Relaxed surfaces of N2Be5O2 (P63/mmc)

Miller indices refer to the conventional cell with roughly a = 2.8 Å, c = 18.4 Å. A slab's termination, or an adsorbate's site, needn't be the most stable one. Unless it was free, the lattice is the bulk crystal's, which may come from another functional.

A (10-10) slab (50 Be, 20 N and 20 O atoms), relaxed in r2SCAN:
90
Lattice="2.7764 0 0 0 18.5372 0 0 0 24.6408" pbc="T T F"
O 0.004 16.175 6.52
Be 0.004 13.337 6.735
O 0.004 11.683 6.839
Be 1.392 15.493 6.804
Be 0.004 17.657 6.943
Be 0.004 10.106 6.999
N 1.392 13.856 7.213
N 1.392 4.608 7.457
N 1.392 9.356 7.54
N 1.392 18.421 7.539
Be 1.392 12.083 7.624
Be 1.392 3.034 7.651
Be 1.392 6.171 7.666
Be 0.004 0.692 8.242
O 0.004 2.367 8.215
O 0.004 6.866 8.218
Be 0.004 4.594 8.256
Be 0.004 8.504 8.26
Be 1.392 14.254 8.95
Be 1.392 17.712 9.113
Be 1.392 10.008 9.167
O 1.392 11.634 9.166
O 1.392 16.101 9.22
N 0.004 13.938 9.775
Be 0.004 2.9 9.909
N 0.004 4.613 9.894
Be 0.004 6.305 9.938
N 0.004 9.226 9.916
Be 0.004 12.261 9.884
Be 0.004 15.659 9.93
N 0.004 18.523 9.913
Be 1.392 0.713 10.676
O 1.392 2.367 10.656
Be 1.392 4.598 10.723
O 1.392 6.86 10.685
Be 1.392 8.493 10.714
Be 0.004 13.949 11.414
Be 0.004 10.019 11.495
O 0.004 11.651 11.498
Be 0.004 17.786 11.503
O 0.004 16.156 11.555
Be 1.392 2.893 12.286
N 1.392 4.607 12.337
Be 1.392 6.305 12.327
N 1.392 9.259 12.294
Be 1.392 12.214 12.26
N 1.392 13.911 12.25
Be 1.392 15.625 12.301
N 1.392 18.528 12.294
O 0.004 2.362 13.033
Be 0.004 0.732 13.084
O 0.004 6.867 13.089
Be 0.004 8.499 13.092
Be 0.004 4.569 13.174
Be 1.392 10.025 13.874
O 1.392 11.658 13.903
Be 1.392 13.921 13.865
O 1.392 16.151 13.932
Be 1.392 17.805 13.911
Be 0.004 12.214 14.649
Be 0.004 2.859 14.658
Be 0.004 6.257 14.703
N 0.004 9.292 14.672
N 0.004 13.906 14.693
Be 0.004 15.618 14.678
N 0.004 18.532 14.675
N 0.004 4.58 14.812
O 1.392 2.417 15.368
O 1.392 6.884 15.421
Be 1.392 8.51 15.42
Be 1.392 0.806 15.474
Be 1.392 4.264 15.637
Be 0.004 10.014 16.327
Be 0.004 13.924 16.331
Be 0.004 17.826 16.345
O 0.004 11.652 16.37
O 0.004 16.151 16.373
Be 1.392 12.347 16.922
Be 1.392 15.485 16.936
N 1.392 0.097 17.048
Be 1.392 6.435 16.963
N 1.392 9.162 17.048
N 1.392 13.91 17.131
N 1.392 4.663 17.374
Be 0.004 0.861 17.644
Be 0.004 8.412 17.588
O 0.004 6.835 17.748
Be 1.392 3.025 17.783
Be 0.004 5.181 17.852
O 0.004 2.344 18.068
